Relaxed surfaces of CsMgSiTe3 (Pbcn)

Miller indices refer to the conventional cell with roughly a = 11.2 Å, b = 9.2 Å, c = 17.3 Å. A slab's termination, or an adsorbate's site, needn't be the most stable one. Unless it was free, the lattice is the bulk crystal's, which may come from another functional.

A (001) slab (8 Cs, 8 Mg, 8 Si and 24 Te atoms), relaxed in r2SCAN+rVV10:
48
Lattice="9.1619 0 0 0 11.2003 0 0 0 33.5862" pbc="T T F"
Cs 1.166 8.4 8.602
Cs 5.747 8.401 8.602
Te 0.961 0.518 10.225
Te 5.928 0.518 10.223
Te 1.347 5.082 10.223
Te 5.542 5.082 10.225
Si 3.444 5.881 11.315
Si 8.025 10.92 11.315
Te 3.456 8.445 11.432
Te 8.037 8.356 11.432
Mg 1.141 2.801 11.815
Mg 5.722 2.799 11.815
Mg 1.167 8.433 13.088
Mg 5.748 8.368 13.088
Te 3.43 2.77 13.528
Te 8.011 2.831 13.528
Si 8.025 0.293 13.588
Si 3.444 5.307 13.588
Te 1.326 6.14 14.653
Te 5.561 6.1 14.676
Te 0.98 10.701 14.676
Te 5.907 10.66 14.653
Cs 5.716 2.72 16.677
Cs 1.135 2.88 16.677
Cs 8.027 8.32 16.909
Cs 3.446 8.48 16.909
Te 3.255 0.54 18.933
Te 8.182 0.5 18.91
Te 3.601 5.1 18.91
Te 7.836 5.06 18.933
Si 5.718 5.893 19.999
Si 1.137 10.907 19.999
Te 1.151 8.37 20.059
Te 5.731 8.431 20.059
Mg 3.414 2.833 20.499
Mg 7.995 2.768 20.499
Mg 3.44 8.402 21.771
Mg 8.021 8.399 21.771
Te 1.125 2.844 22.154
Te 5.706 2.756 22.154
Si 1.137 0.28 22.271
Si 5.718 5.32 22.271
Te 3.62 6.118 23.362
Te 7.815 6.118 23.363
Te 3.234 10.682 23.363
Te 8.201 10.682 23.362
Cs 3.415 2.8 24.984
Cs 7.996 2.8 24.984

A (101) slab (16 Cs, 16 Mg, 16 Si and 48 Te atoms), relaxed in r2SCAN+rVV10:
96
Lattice="9.1619 0 0 0 20.629 0 0 0 35.7896" pbc="T T F"
Te 1.135 4.95 8.659
Te 7.802 9.26 9.135
Te 5.713 5.268 9.191
Te 3.588 9.298 9.184
Mg 3.073 6.598 9.472
Mg 8.343 6.582 9.457
Te 0.979 20.002 10.248
Te 5.918 20.056 10.241
Si 5.707 8.897 10.427
Cs 3.379 2.502 10.615
Cs 7.981 12.717 10.75
Cs 3.433 12.862 10.824
Cs 8.089 2.651 10.868
Si 8.016 19.026 11.071
Si 5.708 6.69 11.251
Si 8.004 16.712 11.291
Te 1 15.697 11.524
Te 5.823 15.727 11.462
Te 3.532 6.27 12.457
Te 7.889 6.312 12.47
Te 1.139 10.296 12.531
Te 5.706 10.274 12.589
Mg 1.256 20.192 12.988
Mg 5.622 20.243 12.979
Mg 3.408 8.923 13.448
Mg 8.014 8.966 13.493
Te 8.005 18.961 13.7
Te 5.536 2.22 13.936
Te 3.453 18.713 13.9
Te 1.339 2.166 13.955
Si 1.128 11.687 14.666
Te 8.134 12.938 14.78
Te 3.242 13.024 14.763
Si 3.452 1.723 15.223
Cs 5.802 16.076 15.335
Cs 1.038 16.164 15.43
Cs 1.156 5.625 15.584
Cs 5.713 5.738 15.67
Si 3.451 20.128 16.011
Te 3.285 8.761 16.239
Te 8.188 8.742 16.27
Si 1.15 10.075 16.37
Te 1.288 19.721 17.217
Te 8.002 3.089 17.288
Te 5.572 19.678 17.261
Te 3.452 3.095 17.363
Mg 8.023 12.844 17.571
Mg 3.424 12.887 17.556
Mg 1.139 1.704 18.219
Mg 5.738 1.661 18.234
Te 5.71 11.453 18.427
Te 1.16 11.459 18.501
Te 3.59 15.499 18.528
Te 7.874 15.456 18.572
Si 8.012 4.473 19.419
Te 0.974 5.805 19.52
Te 5.877 5.787 19.551
Si 5.711 15.049 19.778
Cs 3.449 8.81 20.119
Cs 8.006 8.923 20.206
Cs 8.124 19.013 20.36
Cs 3.359 19.101 20.455
Si 5.71 12.825 20.567
Te 5.92 1.524 21.026
Te 1.028 1.61 21.009
Si 8.034 2.861 21.123
Te 7.823 12.382 21.835
Te 3.626 12.328 21.853
Te 5.709 16.464 21.889
Te 1.157 16.216 22.089
Mg 1.148 5.582 22.297
Mg 5.754 5.625 22.341
Mg 3.54 14.934 22.81
Mg 7.906 14.985 22.802
Te 3.456 4.274 23.201
Te 8.023 4.252 23.259
Te 1.273 8.236 23.319
Te 5.63 8.278 23.332
Te 3.339 19.45 24.328
Te 8.162 19.48 24.266
Si 3.454 7.858 24.539
Si 1.158 18.465 24.498
Si 1.146 16.151 24.718
Cs 1.073 11.897 24.921
Cs 5.729 1.686 24.966
Cs 1.181 1.831 25.04
Cs 5.783 12.046 25.175
Si 3.455 5.651 25.363
Te 3.244 15.121 25.549
Te 8.183 15.175 25.541
Mg 6.089 7.95 26.317
Mg 0.819 7.966 26.333
Te 5.574 5.25 26.606
Te 3.449 9.28 26.599
Te 1.36 5.288 26.655
Te 8.027 9.598 27.131

A (102) slab (16 Cs, 16 Mg, 16 Si and 48 Te atoms), relaxed in r2SCAN+rVV10:
96
Lattice="9.1619 0 0 0 28.3178 0 0 0 28.6137" pbc="T T F"
Te 3.456 0.533 8.142
Te 8.023 1.183 8.15
Te 5.706 14.692 8.142
Te 1.139 15.342 8.15
Si 5.719 12.15 8.376
Si 3.443 26.308 8.376
Cs 3.452 7.513 9.135
Cs 5.709 21.672 9.135
Te 0.994 4.429 9.448
Cs 8.007 7.634 9.364
Te 8.168 18.588 9.448
Cs 1.155 21.793 9.364
Mg 1.065 0.133 9.547
Mg 5.842 0.079 9.539
Te 5.866 4.422 9.456
Te 3.554 11.414 9.492
Te 7.902 11.466 9.497
Mg 3.32 14.238 9.539
Mg 8.097 14.292 9.547
Te 3.296 18.581 9.456
Te 1.26 25.625 9.497
Te 5.608 25.573 9.492
Si 8.013 3.148 9.737
Si 1.149 17.307 9.737
Si 8.02 2.19 11.889
Si 1.142 16.349 11.889
Mg 1.151 5.131 12.144
Mg 5.719 5.153 12.147
Mg 3.442 19.312 12.147
Mg 8.01 19.29 12.144
Te 1.002 0.938 12.229
Te 5.888 0.909 12.219
Te 3.274 15.068 12.219
Te 8.16 15.097 12.229
Te 1.313 7.953 12.26
Te 5.572 7.972 12.272
Te 3.59 22.131 12.272
Te 7.849 22.112 12.26
Cs 1.124 11.889 12.639
Cs 8.038 26.048 12.639
Cs 5.731 12.003 12.669
Cs 3.431 26.162 12.669
Te 3.439 4.14 13.496
Te 8.01 4.176 13.484
Te 1.152 18.335 13.484
Te 5.723 18.299 13.496
Si 3.442 8 13.584
Si 5.72 22.159 13.584
Si 3.442 6.159 15.03
Si 5.72 20.317 15.03
Te 3.439 10.019 15.117
Te 8.01 9.983 15.13
Te 1.152 24.142 15.13
Te 5.723 24.178 15.117
Cs 5.731 2.156 15.944
Cs 3.431 16.315 15.944
Cs 1.124 2.27 15.975
Cs 8.038 16.429 15.975
Te 5.572 6.187 16.342
Te 3.59 20.346 16.342
Te 1.313 6.206 16.353
Te 1.002 13.221 16.385
Te 5.888 13.25 16.395
Te 7.849 20.365 16.353
Te 3.274 27.409 16.395
Te 8.16 27.379 16.385
Mg 1.151 9.028 16.47
Mg 5.719 9.006 16.466
Mg 3.442 23.165 16.466
Mg 8.01 23.187 16.47
Si 8.02 11.969 16.725
Si 1.142 26.128 16.725
Si 8.013 11.011 18.877
Si 1.149 25.17 18.877
Te 3.554 2.745 19.121
Te 7.902 2.693 19.117
Mg 1.065 14.026 19.067
Mg 5.842 14.08 19.074
Te 1.26 16.852 19.117
Te 5.608 16.904 19.121
Mg 3.32 28.239 19.074
Mg 8.097 28.185 19.067
Cs 8.007 6.525 19.25
Te 0.994 9.73 19.165
Te 5.866 9.737 19.158
Cs 1.155 20.683 19.25
Te 3.296 23.896 19.158
Te 8.168 23.889 19.165
Cs 3.452 6.646 19.478
Cs 5.709 20.805 19.478
Si 5.719 2.009 20.238
Si 3.443 16.168 20.238
Te 8.023 12.976 20.464
Te 3.456 13.626 20.472
Te 1.139 27.135 20.464
Te 5.706 27.785 20.472

A (011) slab (16 Cs, 16 Mg, 16 Si and 48 Te atoms), relaxed in r2SCAN+rVV10 with the first 44 atoms held:
96
Lattice="11.2003 0 0 0 19.5972 0 0 0 32.314" pbc="T T F"
Te 8.416 13.14 12.581
Si 5.873 13.154 12.588
Mg 2.774 3.915 12.877
Cs 8.494 9.317 13.144
Cs 2.894 19.011 13.089
Mg 8.427 4.817 13.354
Te 2.785 15.184 13.662
Si 5.327 15.17 13.655
Te 6.164 6.347 13.988
Te 5.07 11.239 13.988
Te 10.67 6.216 14.276
Te 0.563 11.109 14.276
Te 8.385 2.272 14.603
Si 10.927 2.286 14.61
Mg 2.827 12.639 14.91
Cs 2.894 8.139 15.12
Cs 8.494 18.041 15.175
Mg 8.374 13.54 15.387
Si 0.273 4.302 15.676
Te 2.816 4.316 15.684
Te 0.563 0.388 16.019
Te 6.13 15.09 16.025
Te 5.07 0.224 16.289
Te 10.637 14.926 16.295
Te 8.385 10.998 16.63
Si 10.927 11.012 16.638
Mg 2.827 1.774 16.927
Cs 2.706 16.87 17.139
Cs 8.306 7.175 17.194
Mg 8.374 2.675 17.404
Si 0.273 13.028 17.704
Te 2.816 13.042 17.711
Te 10.637 4.205 18.038
Te 0.53 9.098 18.038
Te 6.13 4.075 18.326
Te 5.037 8.967 18.326
Si 5.873 0.144 18.659
Te 8.416 0.13 18.652
Mg 2.774 10.497 18.96
Cs 2.706 5.997 19.17
Cs 8.306 15.9 19.225
Mg 8.427 11.399 19.437
Te 2.785 2.174 19.733
Si 5.327 2.16 19.726
Te 10.836 19.499 8.156
Te 4.39 4.923 8.261
Cs 3.038 1.365 8.517
Te 8.427 15.459 8.515
Te 11.132 7.885 8.931
Cs 8.604 11.66 8.958
Mg 2.12 6.26 9.248
Si 0.588 17.619 9.308
Si 10.701 15.603 9.453
Mg 8.745 6.863 9.625
Te 3.036 17.405 9.635
Te 0.753 13.488 9.675
Te 6.403 8.334 10.181
Te 5.105 13.235 10.226
Te 8.187 4.292 10.416
Si 5.634 4.543 10.446
Mg 2.904 14.879 10.801
Cs 8.416 0.459 10.948
Cs 2.663 10.381 10.891
Mg 8.163 15.628 11.233
Si 5.37 6.528 11.633
Te 4.932 2.543 11.773
Te 10.666 16.947 11.785
Te 2.836 6.638 11.875
Te 0.517 2.38 12.233
Te 6.131 17.133 12.325
Te 5.07 17.778 19.989
Te 10.683 12.934 20.081
Te 8.364 8.675 20.439
Te 6.268 12.771 20.541
Te 0.534 17.964 20.529
Si 5.831 8.786 20.681
Mg 3.037 19.283 21.081
Cs 8.537 4.933 21.423
Cs 2.784 14.855 21.366
Mg 8.297 0.435 21.513
Si 5.566 10.771 21.868
Te 3.013 11.022 21.898
Te 6.096 2.079 22.088
Te 4.797 6.98 22.133
Te 10.447 1.826 22.639
Mg 2.456 8.451 22.689
Te 8.164 17.506 22.679
Si 0.5 19.309 22.861
Si 10.613 17.292 23.006
Mg 9.08 9.053 23.066
Cs 2.596 3.654 23.356
Te 0.068 7.429 23.383
Cs 8.162 13.949 23.797
Te 2.774 19.452 23.799
Te 6.81 10.391 24.053
Te 0.365 15.413 24.158

A (001) slab (16 Cs, 16 Mg, 16 Si and 48 Te atoms), relaxed in r2SCAN+rVV10 with the first 52 atoms held:
96
Lattice="9.1619 0 0 0 11.2003 0 0 0 50.9099" pbc="T T F"
Cs 5.723 2.706 16.734
Cs 1.142 2.894 16.734
Cs 8.02 8.306 16.852
Cs 3.439 8.494 16.852
Te 8.173 0.53 18.946
Te 3.592 5.07 18.946
Te 3.276 0.563 18.965
Te 7.857 5.037 18.965
Si 5.724 5.873 19.984
Te 1.144 8.385 19.968
Te 5.725 8.416 19.968
Si 1.143 10.927 19.984
Mg 3.431 2.827 20.614
Mg 8.012 2.774 20.614
Mg 3.431 8.374 21.634
Mg 8.012 8.427 21.634
Si 1.143 0.273 22.264
Te 1.144 2.816 22.28
Te 5.725 2.785 22.28
Si 5.724 5.327 22.264
Te 3.592 6.13 23.302
Te 7.857 6.164 23.283
Te 3.276 10.637 23.283
Te 8.173 10.67 23.302
Cs 3.439 2.706 25.396
Cs 8.02 2.894 25.396
Cs 1.142 8.306 25.514
Cs 5.723 8.494 25.514
Te 0.989 0.53 27.608
Te 5.886 0.563 27.627
Te 1.305 5.037 27.627
Te 5.57 5.07 27.608
Si 3.438 5.873 28.646
Te 3.437 8.416 28.63
Te 8.018 8.385 28.63
Si 8.019 10.927 28.646
Mg 1.15 2.774 29.276
Mg 5.731 2.827 29.276
Mg 1.15 8.427 30.296
Mg 5.731 8.374 30.296
Si 8.019 0.273 30.926
Te 3.437 2.785 30.942
Te 8.018 2.816 30.942
Si 3.438 5.327 30.926
Te 1.305 6.164 31.945
Te 5.886 10.637 31.945
Te 5.57 6.13 31.964
Te 0.989 10.67 31.964
Cs 5.723 2.706 34.058
Cs 1.142 2.894 34.058
Cs 8.02 8.306 34.176
Cs 3.439 8.494 34.176
Cs 1.168 8.404 8.609
Cs 5.749 8.397 8.609
Te 0.959 0.524 10.23
Te 5.927 0.522 10.226
Te 1.346 5.078 10.226
Te 5.54 5.076 10.23
Si 3.442 5.876 11.318
Si 8.023 10.925 11.318
Te 3.458 8.441 11.437
Te 8.039 8.36 11.437
Mg 1.141 2.803 11.83
Mg 5.722 2.797 11.83
Mg 1.168 8.435 13.09
Mg 5.749 8.366 13.09
Te 3.429 2.767 13.544
Te 8.01 2.833 13.544
Si 8.023 0.297 13.591
Si 3.442 5.303 13.591
Te 1.321 6.135 14.649
Te 5.902 10.666 14.649
Te 5.562 6.093 14.677
Te 0.981 10.707 14.677
Te 8.181 0.493 36.233
Te 3.6 5.107 36.233
Te 3.26 0.535 36.261
Te 7.841 5.065 36.261
Si 5.719 5.897 37.319
Si 1.139 10.903 37.319
Te 1.152 8.368 37.366
Te 5.733 8.433 37.366
Mg 3.413 2.834 37.82
Mg 7.994 2.766 37.82
Mg 3.44 8.404 39.08
Mg 8.021 8.397 39.08
Te 1.123 2.841 39.473
Te 5.704 2.759 39.473
Si 1.138 0.276 39.592
Si 5.719 5.324 39.592
Te 3.622 6.124 40.68
Te 7.816 6.122 40.684
Te 3.235 10.679 40.684
Te 8.203 10.676 40.68
Cs 3.413 2.804 42.301
Cs 7.994 2.797 42.301

A (101) slab (24 Cs, 24 Mg, 24 Si and 72 Te atoms), relaxed in r2SCAN+rVV10 with the first 60 atoms held:
144
Lattice="9.1619 0 0 0 20.629 0 0 0 45.1953" pbc="T T F"
Te 1.305 19.718 17.189
Te 5.57 19.684 17.171
Te 3.437 3.096 17.28
Te 8.018 3.079 17.254
Mg 8.012 12.845 17.596
Mg 3.431 12.874 17.64
Mg 5.731 1.674 18.149
Mg 1.15 1.703 18.194
Te 1.144 11.469 18.536
Te 5.725 11.452 18.51
Te 3.592 15.493 18.619
Te 7.857 15.459 18.601
Si 8.019 4.446 19.398
Te 0.989 5.754 19.509
Te 5.886 5.756 19.547
Si 5.724 15.057 19.856
Cs 3.439 8.793 20.136
Cs 8.02 19.009 20.199
Cs 8.02 8.895 20.293
Cs 3.439 19.11 20.357
Si 5.724 12.846 20.636
Te 5.886 1.518 20.945
Te 0.989 1.52 20.984
Si 8.019 2.828 21.095
Te 3.592 12.41 21.874
Te 7.857 12.444 21.892
Te 1.144 16.434 21.957
Te 5.725 16.451 21.983
Mg 1.15 5.571 22.299
Mg 5.731 5.6 22.343
Mg 3.431 15.029 22.852
Mg 8.012 15.058 22.897
Te 3.437 4.178 23.212
Te 8.018 4.195 23.238
Te 1.305 8.185 23.304
Te 5.57 8.219 23.321
Si 1.143 17.801 24.101
Te 3.276 19.111 24.25
Te 8.173 19.109 24.212
Si 3.438 7.783 24.559
Cs 5.723 1.519 24.838
Cs 1.142 11.735 24.902
Cs 1.142 1.621 24.996
Cs 5.723 11.836 25.06
Si 3.438 5.572 25.339
Te 3.276 14.873 25.648
Te 8.173 14.875 25.687
Si 1.143 16.183 25.798
Te 5.57 5.136 26.577
Te 1.305 5.17 26.595
Te 3.437 9.177 26.686
Te 8.018 9.16 26.66
Mg 8.012 18.926 27.001
Mg 3.431 18.955 27.046
Mg 1.15 7.784 27.6
Mg 5.731 7.755 27.555
Te 1.144 17.55 27.941
Te 5.725 17.533 27.915
Te 3.592 0.945 28.024
Te 7.857 0.911 28.006
Te 1.13 5.005 8.649
Te 7.795 9.307 9.15
Te 5.705 5.317 9.187
Te 3.581 9.347 9.212
Mg 3.065 6.646 9.485
Mg 8.335 6.628 9.456
Te 0.966 20.022 10.18
Te 5.904 20.07 10.181
Si 5.703 8.938 10.448
Cs 3.369 2.529 10.566
Cs 8.076 2.675 10.818
Cs 7.982 12.751 10.783
Cs 3.43 12.902 10.888
Si 8.005 19.042 11
Si 5.704 6.725 11.257
Si 7.998 16.747 11.33
Te 5.817 15.753 11.5
Te 0.999 15.733 11.557
Te 3.53 6.297 12.464
Te 7.887 6.34 12.47
Te 1.137 10.325 12.565
Te 5.707 10.298 12.62
Mg 1.245 20.188 12.919
Mg 5.607 20.236 12.921
Mg 3.406 8.946 13.474
Mg 8.013 8.987 13.525
Te 7.994 18.957 13.646
Te 3.435 18.702 13.837
Te 1.316 2.163 13.892
Te 5.525 2.217 13.875
Si 1.127 11.703 14.709
Te 3.244 13.033 14.838
Te 8.132 12.955 14.811
Si 3.434 1.72 15.147
Cs 5.777 16.083 15.362
Cs 1.035 16.174 15.452
Cs 1.144 5.64 15.563
Cs 5.719 5.748 15.668
Si 3.438 20.128 15.938
Te 3.278 8.77 16.261
Te 8.18 8.755 16.303
Si 1.143 10.084 16.405
Si 8.019 10.545 28.79
Te 0.982 11.874 28.892
Te 5.884 11.859 28.934
Si 5.724 0.501 29.257
Cs 3.443 14.881 29.527
Cs 8.018 14.989 29.632
Cs 8.127 4.455 29.744
Cs 3.385 4.546 29.833
Si 5.728 18.909 30.049
Te 5.918 7.596 30.357
Te 1.03 7.674 30.384
Si 8.035 8.927 30.486
Te 3.637 18.412 31.32
Te 7.846 18.466 31.304
Te 5.727 1.927 31.358
Te 1.168 1.672 31.549
Mg 1.149 11.642 31.671
Mg 5.756 11.683 31.722
Mg 3.555 0.393 32.275
Mg 7.917 0.441 32.276
Te 3.455 10.331 32.575
Te 8.025 10.305 32.63
Te 1.275 14.289 32.725
Te 5.631 14.332 32.732
Te 8.163 4.896 33.638
Te 3.345 4.876 33.696
Si 1.164 3.882 33.866
Si 3.458 13.904 33.939
Si 1.157 1.587 34.195
Cs 5.732 7.727 34.308
Cs 1.179 7.878 34.413
Cs 1.086 17.954 34.377
Cs 5.793 18.1 34.629
Si 3.459 11.691 34.748
Te 3.258 0.559 35.014
Te 8.196 0.607 35.015
Mg 0.827 14.001 35.739
Mg 6.097 13.983 35.71
Te 1.367 11.322 36.046
Te 5.581 11.282 35.983
Te 3.457 15.312 36.008
Te 8.032 15.624 36.546
